Relaxed point defects in CaZn4Al10Te20 (I-4)

Each is one defect in a periodic cell, named by the atoms that it adds and removes. Nearby atoms may have rearranged, and its site needn't be the most stable one. Unless it was free, the lattice is the bulk crystal's, which may come from another functional.

Al in place of one Te atom (Al21Ca2Te39Zn8, charge +5), relaxed in r2SCAN:
70
Lattice="0 0 11.9215 13.7148 0 0 0 13.7148 0" pbc="T T T"
Zn 2.817 5.421 0.031
Zn 10.997 8.106 0.035
Al 6.969 6.764 0.057
Te 6.309 2.126 1.391
Te 3.348 10.242 1.44
Te 10.521 3.283 1.519
Te 2.309 0.796 1.618
Te 0.728 4.825 1.551
Te 4.9 6.131 1.578
Te 8.948 7.523 1.612
Te 13.093 8.759 1.575
Te 11.221 13.006 1.793
Al 9.73 5.362 2.938
Al 12.254 10.841 2.892
Al 4.224 8.197 3.04
Al 2.797 12.343 3.005
Al 1.424 2.905 3.178
Al 6.779 0.57 3.336
Te 6.366 9.358 3.993
Te 7.584 4.447 4.157
Te 11.813 6.169 4.348
Te 13.001 2.009 4.383
Te 3.607 3.567 4.442
Te 2.085 7.468 4.354
Te 9.033 0.649 4.512
Te 10.302 10.141 4.461
Te 0.697 11.633 4.465
Te 4.785 13.112 4.614
Ca 6.92 6.903 5.782
Al 0.051 0.108 6.009
Al 8.283 2.741 5.993
Zn 12.352 4.145 5.961
Al 2.757 5.508 6.04
Al 11.125 8.132 5.984
Zn 1.525 9.392 6.037
Al 5.623 10.874 5.969
Zn 9.679 12.205 6.001
Zn 4.046 1.664 6.191
Te 10.249 3.557 7.499
Te 0.742 4.71 7.499
Te 13.111 8.961 7.503
Te 3.618 10.144 7.477
Te 7.569 11.708 7.533
Te 11.767 12.977 7.497
Te 2.041 0.735 7.609
Te 6.271 1.982 7.573
Te 4.647 6.203 7.697
Te 9.231 7.45 7.666
Al 11.043 1.449 8.821
Al 2.842 12.259 8.843
Al 0.083 6.829 8.934
Al 8.341 9.572 8.882
Al 5.514 4.092 8.989
Te 13.141 2.338 10.107
Te 0.72 11.41 10.13
Te 8.924 0.638 10.252
Te 7.674 4.826 10.332
Te 11.662 6.149 10.338
Te 6.261 8.735 10.321
Te 10.457 10.212 10.33
Te 4.986 13.009 10.261
Te 3.408 3.308 10.388
Te 2.218 7.506 10.378
Zn 5.132 10.721 11.45
Al 10.051 12.405 11.527
Al 4.322 1.324 11.819
Zn 8.518 2.796 11.824
Al 1.219 9.467 11.776
Al 12.431 4.156 11.854
Ca 13.564 13.707 11.885

Al in place of one Te atom (Al21Ca2Te39Zn8, charge -1), relaxed in r2SCAN:
70
Lattice="0 0 11.9215 13.7148 0 0 0 13.7148 0" pbc="T T T"
Al 4.235 1.319 0.048
Zn 8.267 2.662 0.004
Zn 2.753 5.418 0.033
Zn 5.485 10.847 0.063
Al 9.448 12.137 0.212
Te 3.181 10.37 1.406
Te 10.394 3.336 1.527
Te 8.86 7.557 1.549
Al 7.235 11.721 1.475
Te 6.218 2.073 1.582
Te 0.663 4.85 1.59
Te 4.844 6.187 1.57
Te 13.001 8.811 1.58
Te 2.324 0.686 1.743
Te 11.45 12.99 1.755
Al 4.085 8.392 2.827
Al 9.621 5.415 2.931
Al 1.424 2.772 3.042
Al 12.337 10.928 3.039
Al 6.843 13.619 3.093
Te 6.239 9.516 3.924
Te 7.53 4.564 4.268
Te 12.997 2 4.399
Te 11.702 6.171 4.379
Te 2.111 7.559 4.392
Te 0.744 11.704 4.423
Te 8.97 0.708 4.485
Te 3.502 3.541 4.472
Te 10.243 10.206 4.465
Te 4.656 13.195 4.55
Ca 6.778 7.107 5.737
Zn 12.281 4.077 5.948
Zn 1.435 9.617 5.944
Al 5.488 11.143 5.901
Al 8.212 2.697 5.996
Al 2.694 5.516 5.991
Al 11.028 8.186 5.972
Zn 9.61 12.339 6
Al 13.701 13.71 5.987
Zn 4.051 1.496 6.119
Te 10.189 3.513 7.529
Te 0.672 4.723 7.474
Te 13.056 8.929 7.466
Te 3.574 10.184 7.45
Te 7.529 11.669 7.531
Te 1.954 0.704 7.607
Te 6.206 2.004 7.601
Te 9.127 7.485 7.629
Te 11.691 13.009 7.557
Te 4.601 6.163 7.659
Al 13.705 6.819 8.924
Al 2.792 12.258 8.901
Al 10.904 1.41 8.961
Al 5.467 4.084 9.019
Al 8.29 9.58 8.99
Te 0.651 11.3 10.089
Te 13.04 2.35 10.184
Te 6.131 8.785 10.284
Te 8.906 0.558 10.446
Te 3.388 3.314 10.441
Te 7.601 4.792 10.394
Te 11.593 6.188 10.382
Te 2.109 7.465 10.357
Te 10.398 10.355 10.358
Te 4.829 12.997 10.368
Al 12.351 4.186 11.911
Al 6.86 6.834 11.889
Zn 10.935 8.28 11.903
Al 1.259 9.449 11.851
Ca 0.027 13.657 11.856

Al in place of one Te atom (Al21Ca2Te39Zn8, charge -3), loosely relaxed in r2SCAN:
70
Lattice="0 0 11.9215 13.7148 0 0 0 13.7148 0" pbc="T T T"
Zn 5.357 10.962 0.02
Al 9.525 12.384 0.007
Al 6.844 6.889 0.058
Ca 13.669 13.498 0.119
Al 0.856 9.381 0.198
Zn 11.602 8.549 0.355
Te 3.206 10.368 1.39
Te 6.207 2.145 1.515
Te 10.417 3.349 1.492
Te 8.891 7.553 1.518
Te 7.478 11.635 1.501
Te 0.647 4.867 1.551
Te 4.773 6.187 1.559
Te 2.357 0.693 1.723
Te 11.29 12.933 1.814
Al 13.324 8.218 2.083
Al 12.378 10.504 2.619
Al 3.986 8.38 2.845
Al 9.624 5.458 2.871
Al 6.86 0.021 2.961
Al 1.434 2.798 2.99
Te 6.107 9.254 4.131
Te 7.56 4.512 4.217
Te 0.616 11.736 4.347
Te 8.969 0.641 4.439
Te 13.027 2.028 4.377
Te 3.506 3.573 4.438
Te 11.681 6.204 4.39
Te 1.978 7.558 4.391
Te 10.222 10.174 4.426
Te 4.737 13.11 4.406
Al 8.229 2.656 5.942
Zn 12.304 4.11 5.919
Ca 6.932 6.951 5.865
Zn 1.367 9.731 5.885
Al 5.477 11.077 5.901
Al 0.031 13.697 5.939
Zn 4.087 1.454 5.98
Al 2.686 5.548 5.986
Al 11.02 8.266 5.985
Zn 9.629 12.217 5.96
Te 3.52 10.247 7.431
Te 2.025 0.755 7.527
Te 6.191 2.031 7.533
Te 10.193 3.501 7.484
Te 0.679 4.718 7.473
Te 13.066 8.94 7.477
Te 7.497 11.696 7.512
Te 11.698 13.026 7.507
Te 4.602 6.196 7.666
Te 9.198 7.542 7.748
Al 10.96 1.417 8.907
Al 0.011 6.82 8.95
Al 2.739 12.307 8.896
Al 5.448 4.107 8.998
Al 8.302 9.664 9.028
Te 0.686 11.352 10.129
Te 8.853 0.703 10.329
Te 13.062 2.218 10.259
Te 2.089 7.596 10.332
Te 4.847 13.065 10.327
Te 3.362 3.369 10.418
Te 7.562 4.879 10.374
Te 11.615 6.23 10.381
Te 6.152 8.894 10.372
Te 10.353 10.424 10.43
Al 12.36 4.21 11.826
Al 4.199 1.369 11.917
Zn 8.298 2.786 11.889
Zn 2.701 5.564 11.873

Al in place of one Te atom (Al21Ca2Te39Zn8, charge +2, atomic moments summing to 0.4 μB), relaxed in r2SCAN:
70
Lattice="0 0 11.9215 13.7148 0 0 0 13.7148 0" pbc="T T T"
Zn 2.74 5.375 0.041
Al 4.215 1.066 0.135
Ca 0.434 0.58 0.345
Te 3.343 10.525 1.448
Te 6.146 2.129 1.549
Te 10.34 3.355 1.48
Te 0.719 4.347 1.505
Te 4.791 6.253 1.549
Te 8.848 7.591 1.542
Te 13.046 8.896 1.542
Te 7.6 11.607 1.501
Te 11.542 13.144 1.584
Al 2.784 13.34 2.523
Al 6.973 0.041 2.875
Al 9.619 5.455 2.907
Al 4.059 8.373 2.946
Al 12.313 11.031 2.885
Al 1.427 2.405 3.22
Te 7.498 4.549 4.174
Te 6.181 9.231 4.192
Te 11.717 6.217 4.342
Te 1.977 7.527 4.318
Te 0.79 11.83 4.285
Te 9.005 0.675 4.393
Te 3.495 3.52 4.391
Te 10.295 10.241 4.378
Te 4.78 13.205 4.379
Te 12.891 2 4.475
Al 8.188 2.69 5.883
Al 11.092 8.266 5.939
Zn 1.435 9.588 5.886
Al 5.429 11.008 5.918
Zn 9.611 12.299 5.927
Al 13.662 0.029 6.011
Zn 12.224 4.185 5.975
Al 2.592 5.489 5.959
Ca 6.796 6.843 6.019
Zn 4.054 1.558 6.055
Te 7.477 11.734 7.449
Te 1.994 0.746 7.527
Te 6.198 1.965 7.521
Te 10.123 3.505 7.461
Te 0.606 4.764 7.501
Te 13.088 9.068 7.483
Te 3.472 10.22 7.464
Te 11.668 12.93 7.531
Te 4.428 6.056 7.745
Te 9.224 7.582 7.651
Al 10.877 1.384 8.838
Al 0.009 6.921 8.932
Al 8.278 9.664 8.938
Al 2.747 12.324 8.902
Al 5.357 3.958 9.044
Te 12.974 2.292 10.09
Te 4.929 13.014 10.248
Te 8.808 0.669 10.308
Te 7.499 4.843 10.326
Te 6.135 8.867 10.292
Te 11.613 6.232 10.386
Te 2.1 7.551 10.448
Te 10.366 10.422 10.357
Te 0.676 11.742 10.395
Te 3.314 3.138 10.559
Zn 8.243 2.772 11.849
Al 12.287 4.131 11.812
Zn 5.564 10.974 11.815
Al 6.843 6.875 11.896
Zn 10.919 8.31 11.907
Al 1.276 9.649 11.852
Al 9.604 12.42 11.883

Al in place of one Te atom (Al21Ca2Te39Zn8, charge +4, atomic moments summing to 0.4 μB), relaxed in r2SCAN:
70
Lattice="0 0 11.9215 13.7148 0 0 0 13.7148 0" pbc="T T T"
Zn 2.822 5.369 0.027
Al 6.95 6.749 0.038
Zn 10.981 8.115 0.045
Te 6.311 2.224 1.28
Te 10.512 3.259 1.47
Te 3.32 10.239 1.451
Te 2.328 0.761 1.632
Te 0.738 4.799 1.569
Te 4.898 6.111 1.58
Te 8.927 7.489 1.614
Te 13.073 8.763 1.583
Te 11.228 13.011 1.781
Al 9.737 5.317 2.901
Al 12.237 10.848 2.905
Al 4.213 8.191 3.017
Al 2.84 12.332 3.088
Al 1.442 2.858 3.175
Al 6.697 1.515 3.762
Te 6.34 9.327 4.007
Te 7.637 4.338 4.218
Te 11.785 6.146 4.345
Te 2.08 7.449 4.348
Te 13.003 1.987 4.381
Te 9.108 0.68 4.493
Te 3.613 3.517 4.458
Te 10.281 10.157 4.468
Te 0.67 11.625 4.464
Te 4.894 13.113 4.499
Ca 6.885 6.859 5.744
Al 5.563 10.928 5.921
Al 0.052 0.091 6.023
Zn 12.361 4.117 5.953
Al 2.76 5.481 6.023
Al 11.103 8.135 5.963
Zn 1.518 9.396 6.015
Zn 9.653 12.271 5.986
Zn 4.11 1.489 6.099
Al 8.408 2.632 6.091
Te 0.742 4.7 7.489
Te 13.104 8.934 7.483
Te 3.607 10.122 7.474
Te 7.538 11.703 7.505
Te 11.77 12.971 7.513
Te 2.059 0.714 7.593
Te 6.282 1.959 7.578
Te 10.311 3.592 7.579
Te 9.198 7.448 7.63
Te 4.639 6.188 7.683
Al 11.085 1.445 8.843
Al 2.823 12.233 8.835
Al 0.081 6.816 8.929
Al 8.304 9.576 8.852
Al 5.515 4.072 8.973
Te 13.183 2.322 10.136
Te 0.697 11.369 10.12
Te 8.945 0.638 10.231
Te 7.682 4.866 10.271
Te 6.245 8.741 10.329
Te 10.413 10.199 10.331
Te 4.957 12.994 10.264
Te 3.393 3.293 10.352
Te 11.665 6.152 10.351
Te 2.208 7.478 10.391
Zn 5.107 10.721 11.471
Al 10.053 12.41 11.519
Al 4.34 1.337 11.825
Zn 8.473 2.811 11.776
Al 1.217 9.449 11.785
Al 12.448 4.152 11.857
Ca 13.596 13.669 11.892

Al in place of one Te atom (Al21Ca2Te39Zn8, charge -2, atomic moments summing to 0.3 μB), loosely relaxed in r2SCAN:
70
Lattice="0 0 11.9215 13.7148 0 0 0 13.7148 0" pbc="T T T"
Al 4.259 1.319 0.041
Zn 2.761 5.42 0.026
Zn 5.614 10.874 0.167
Al 9.367 12.139 0.231
Te 3.205 10.359 1.425
Te 10.39 3.341 1.507
Te 6.223 2.077 1.582
Te 0.668 4.847 1.582
Te 4.837 6.186 1.566
Te 8.841 7.59 1.561
Te 12.976 8.833 1.567
Te 2.341 0.69 1.741
Al 7.43 11.419 1.669
Te 11.438 13.004 1.73
Al 9.621 5.433 2.902
Al 4.048 8.366 2.864
Al 1.437 2.773 3.037
Al 12.292 10.946 3.025
Al 6.896 13.52 2.958
Te 6.178 9.407 4.032
Te 7.533 4.569 4.239
Te 13.004 2.018 4.389
Te 11.7 6.197 4.357
Te 2.047 7.546 4.397
Te 10.194 10.206 4.446
Te 0.717 11.693 4.416
Te 8.955 0.703 4.461
Te 3.507 3.542 4.478
Te 4.707 13.175 4.513
Ca 6.793 7.044 5.812
Zn 12.274 4.107 5.925
Al 5.476 11.132 5.917
Al 8.22 2.695 5.958
Al 2.675 5.515 5.992
Al 11.036 8.218 5.958
Zn 1.437 9.625 5.957
Zn 9.594 12.35 5.982
Al 13.695 13.712 5.972
Zn 4.073 1.453 6.086
Te 10.188 3.546 7.487
Te 0.653 4.73 7.477
Te 13.061 8.942 7.475
Te 3.557 10.209 7.474
Te 7.524 11.673 7.531
Te 11.686 13.029 7.542
Te 1.962 0.699 7.585
Te 6.211 2.024 7.581
Te 9.161 7.498 7.637
Te 4.563 6.174 7.679
Al 10.891 1.448 8.928
Al 13.696 6.831 8.933
Al 2.79 12.28 8.935
Al 5.466 4.094 9.015
Al 8.302 9.59 8.992
Te 0.641 11.32 10.114
Te 13.041 2.358 10.163
Te 6.136 8.8 10.269
Te 10.4 10.384 10.347
Te 8.93 0.582 10.413
Te 3.392 3.31 10.436
Te 7.595 4.811 10.394
Te 11.586 6.194 10.391
Te 2.096 7.478 10.371
Te 4.84 12.982 10.396
Zn 8.253 2.649 11.897
Al 12.354 4.183 11.901
Al 6.853 6.865 11.884
Zn 10.899 8.309 11.893
Al 1.267 9.472 11.878
Ca 0.019 13.683 11.872

Al in place of one Ca atom (Al41Ca3Te80Zn16, charge +1), relaxed in r2SCAN:
140
Lattice="0 13.7148 -11.9215 13.7148 0 -11.9215 -13.7148 0 -11.9215" pbc="T T T"
Te 0.766 11.716 -31.327
Zn 1.44 9.601 -29.796
Zn -4.1 12.3 -29.77
Te -0.64 8.959 -28.257
Te 3.562 10.201 -28.284
Te -6.193 11.716 -28.219
Te -2.029 13.003 -28.207
Al 2.81 12.281 -26.857
Al 0.002 6.834 -26.815
Al -5.411 9.639 -26.779
Te 0.695 11.364 -25.61
Te -2.099 6.104 -25.382
Te 2.119 7.494 -25.371
Te 6.155 8.88 -25.409
Te -8.866 13.049 -25.437
Te 4.874 13.066 -25.399
Te -3.339 10.372 -25.339
Al 1.371 9.521 -23.879
Zn -8.281 10.941 -23.88
Zn 5.491 10.967 -23.86
Al 9.587 12.398 -23.858
Al -1.316 4.129 -23.828
Zn 2.776 5.434 -23.805
Zn -2.747 8.224 -23.827
Al -4.195 12.345 -23.81
Ca 0.002 13.712 -23.842
Te 2.063 0.602 -22.266
Te -3.316 3.335 -22.327
Te 4.851 6.156 -22.258
Te -4.834 7.559 -22.28
Te 8.867 7.559 -22.257
Te -0.648 8.84 -22.288
Te -10.398 10.38 -22.326
Te 3.344 10.375 -22.349
Te -6.221 11.597 -22.315
Te 7.611 11.615 -22.305
Te 11.653 13.112 -22.267
Te 0.668 4.849 -22.25
Te -2.351 13.019 -22.078
Al -4.057 5.433 -20.905
Al -9.657 8.282 -20.905
Al 4.076 8.304 -20.908
Al 1.333 2.749 -20.808
Al -1.433 10.905 -20.83
Al 12.384 10.966 -20.808
Te -6.167 4.51 -19.658
Te -7.546 9.203 -19.656
Te 7.552 4.481 -19.614
Te 6.163 9.232 -19.612
Te 1.998 7.522 -19.469
Te 0.712 11.686 -19.483
Te -4.709 0.639 -19.441
Te -0.764 2 -19.406
Te 3.453 3.486 -19.427
Te -1.993 6.206 -19.434
Te -11.719 7.51 -19.433
Te -3.512 10.154 -19.401
Te 10.264 10.228 -19.429
Te -9.005 13.076 -19.441
Te 4.754 13.075 -19.43
Al 8.231 2.634 -17.882
Al -5.486 2.658 -17.936
Zn -1.439 4.115 -17.875
Al 2.635 5.485 -17.882
Ca -6.856 6.855 -17.882
Ca 6.859 6.856 -17.882
Al 11.081 8.23 -17.883
Zn 1.414 9.615 -17.919
Al -8.23 11.057 -17.937
Al 5.484 11.082 -17.883
Zn -4.113 12.276 -17.89
Al 0.001 0 -17.835
Zn 4.1 1.414 -17.847
Al -11.056 5.486 -17.829
Al -2.658 8.229 -17.829
Te -3.561 3.513 -16.364
Te -1.998 12.949 -16.359
Te 2.03 0.711 -16.284
Te -7.509 1.995 -16.332
Te 6.193 1.998 -16.296
Te 10.23 3.452 -16.338
Te -13.075 4.709 -16.325
Te 0.641 4.755 -16.335
Te -0.638 9.005 -16.325
Te 3.486 10.264 -16.337
Te -6.205 11.718 -16.334
Te 4.483 6.164 -16.152
Te 9.234 7.551 -16.151
Te -9.204 6.168 -16.109
Te -4.51 7.547 -16.108
Al 10.967 1.331 -14.957
Al 2.748 12.384 -14.957
Al -2.809 1.434 -14.936
Al -8.282 4.059 -14.86
Al 5.411 4.077 -14.858
Al -0.001 6.881 -14.894
Al -5.432 9.657 -14.859
Te -0.694 2.348 -13.686
Te -4.875 0.649 -13.481
Te 8.866 0.665 -13.518
Te 13.113 2.062 -13.498
Te -6.155 4.836 -13.487
Te 7.561 4.85 -13.51
Te -2.118 6.222 -13.45
Te 2.1 7.611 -13.459
Te 6.157 8.866 -13.506
Te 0.602 11.653 -13.498
Te -10.38 3.317 -13.439
Te 3.34 3.343 -13.418
Te -3.333 10.398 -13.439
Zn 8.282 2.775 -11.962
Al -1.371 4.194 -11.957
Al -9.586 1.317 -11.936
Al 4.194 1.371 -11.887
Zn -5.491 2.747 -11.94
Zn 2.749 5.491 -11.906
Al -6.856 6.858 -11.92
Al 6.858 6.857 -11.924
Zn -2.774 8.281 -11.884
Al 1.316 9.587 -11.907
Te -7.61 2.101 -10.384
Te 6.223 2.119 -10.395
Te -3.344 3.34 -10.427
Te 0.649 4.874 -10.368
Te 4.836 6.155 -10.356
Te -0.666 8.866 -10.327
Te 2.351 0.695 -10.155
Al -6.88 -0.001 -8.95
Al 6.881 0.002 -8.95
Al -4.075 5.411 -8.986
Al 1.435 2.81 -8.909
Te -0.711 2.03 -7.561
Te -4.754 0.641 -7.508
Te 3.514 3.562 -7.48
Te -1.996 6.193 -7.547
Al 0 0 -6.009
Zn 4.115 1.441 -5.968
Zn -1.413 4.1 -5.997
Te 1.999 0.765 -4.439
Al 0.001 0 0

One Ca vacancy (Al40Ca3Te80Zn16, charge -2), relaxed in r2SCAN:
139
Lattice="0 13.7148 -11.9215 13.7148 0 -11.9215 -13.7148 0 -11.9215" pbc="T T T"
Te 0.696 11.699 -31.384
Zn 1.413 9.637 -29.847
Zn -4.099 12.287 -29.812
Te -0.638 8.953 -28.272
Te 3.548 10.216 -28.313
Te -6.192 11.713 -28.241
Te -2.021 13.008 -28.244
Al 2.794 12.289 -26.881
Al -0.01 6.833 -26.816
Al -5.423 9.646 -26.78
Te 0.686 11.371 -25.612
Te -2.1 6.145 -25.368
Te 2.112 7.492 -25.375
Te 6.153 8.873 -25.407
Te -8.875 13.063 -25.412
Te 4.856 13.059 -25.409
Te -3.348 10.386 -25.337
Al -1.285 4.06 -23.936
Al 1.361 9.515 -23.884
Zn -8.321 10.978 -23.866
Zn 5.486 10.967 -23.853
Zn 2.737 5.394 -23.821
Al 6.857 6.857 -23.832
Zn -2.747 8.227 -23.836
Al -4.2 12.353 -23.803
Al 9.654 12.43 -23.753
Te 2.051 0.609 -22.306
Te -3.291 3.355 -22.344
Te 0.652 4.84 -22.276
Te 4.834 6.155 -22.273
Te -4.841 7.562 -22.281
Te 8.88 7.559 -22.273
Te -0.657 8.859 -22.279
Te -10.424 10.36 -22.344
Te 3.329 10.365 -22.35
Te -6.223 11.603 -22.312
Te 7.569 11.616 -22.322
Te 11.664 13.104 -22.308
Te -2.345 13.028 -22.074
Al 1.439 2.689 -20.93
Al -4.057 5.418 -20.93
Al -9.658 8.296 -20.931
Al 4.069 8.292 -20.906
Al 12.276 11.026 -20.929
Al 6.882 13.704 -20.872
Al -1.426 10.92 -20.806
Te -6.167 4.517 -19.65
Te 7.548 4.501 -19.633
Te -7.549 9.195 -19.649
Te 6.168 9.214 -19.633
Te -4.695 0.646 -19.462
Te -0.695 2.016 -19.461
Te -9.02 13.068 -19.462
Te 3.471 3.519 -19.422
Te -2.003 6.202 -19.443
Te -11.711 7.513 -19.443
Te 2.001 7.523 -19.447
Te -3.5 10.166 -19.374
Te 10.242 10.196 -19.423
Te 0.706 11.693 -19.443
Te 4.761 13.078 -19.417
Al -0.001 -0.001 -17.904
Zn 4.1 1.428 -17.89
Al -5.498 2.641 -17.944
Al 8.236 2.655 -17.894
Zn -1.414 4.078 -17.925
Al 2.655 5.479 -17.871
Ca -6.857 6.856 -17.882
Ca 6.858 6.858 -17.882
Al 11.06 8.236 -17.872
Zn 1.428 9.615 -17.875
Al -8.218 11.074 -17.944
Al 5.478 11.061 -17.895
Al -11.074 5.498 -17.822
Al -2.641 8.217 -17.822
Zn -4.077 12.302 -17.839
Te -3.549 3.498 -16.391
Te 2.021 0.706 -16.323
Te -7.512 2.003 -16.323
Te 6.192 2.003 -16.318
Te 10.197 3.47 -16.344
Te -13.068 4.696 -16.305
Te 0.638 4.761 -16.35
Te -0.647 9.018 -16.304
Te 3.519 10.244 -16.343
Te -6.202 11.71 -16.324
Te -2.016 13.019 -16.303
Te -9.198 6.166 -16.117
Te 4.501 6.168 -16.132
Te -4.517 7.548 -16.115
Te 9.215 7.548 -16.131
Al -2.795 1.425 -14.958
Al 5.423 4.069 -14.858
Al 0.01 6.881 -14.893
Al 11.028 1.438 -14.835
Al -8.296 4.057 -14.835
Al -5.419 9.658 -14.835
Al 2.688 12.276 -14.834
Te -0.687 2.343 -13.689
Te -4.856 0.657 -13.486
Te 8.875 0.651 -13.492
Te 13.106 2.049 -13.456
Te -6.152 4.841 -13.486
Te 7.56 4.835 -13.493
Te -2.113 6.223 -13.453
Te 6.155 8.88 -13.492
Te 0.608 11.665 -13.458
Te -10.36 3.291 -13.423
Te 3.347 3.329 -13.417
Te 2.099 7.569 -13.445
Te -3.355 10.423 -13.421
Al -1.363 4.2 -11.962
Al 1.284 9.654 -12.014
Ca 0 -0.001 -11.92
Al 4.2 1.362 -11.882
Zn -5.487 2.748 -11.93
Zn 8.321 2.737 -11.947
Zn 2.748 5.487 -11.914
Al 6.857 6.857 -11.932
Zn -2.737 8.321 -11.899
Al -9.655 1.285 -11.83
Te -7.569 2.098 -10.399
Te 6.224 2.112 -10.392
Te -3.329 3.347 -10.427
Te 0.656 4.854 -10.358
Te 4.841 6.152 -10.358
Te -0.652 8.874 -10.352
Te 2.345 0.686 -10.152
Al -4.068 5.422 -8.986
Al -6.882 0.01 -8.949
Al 1.426 2.794 -8.884
Te -4.761 0.638 -7.494
Te -0.706 2.02 -7.521
Te 3.5 3.549 -7.453
Te -2.002 6.192 -7.526
Zn -1.428 4.099 -5.954
Al 0 -0.001 -5.939
Zn 4.078 1.413 -5.918
Te 2.016 0.695 -4.382
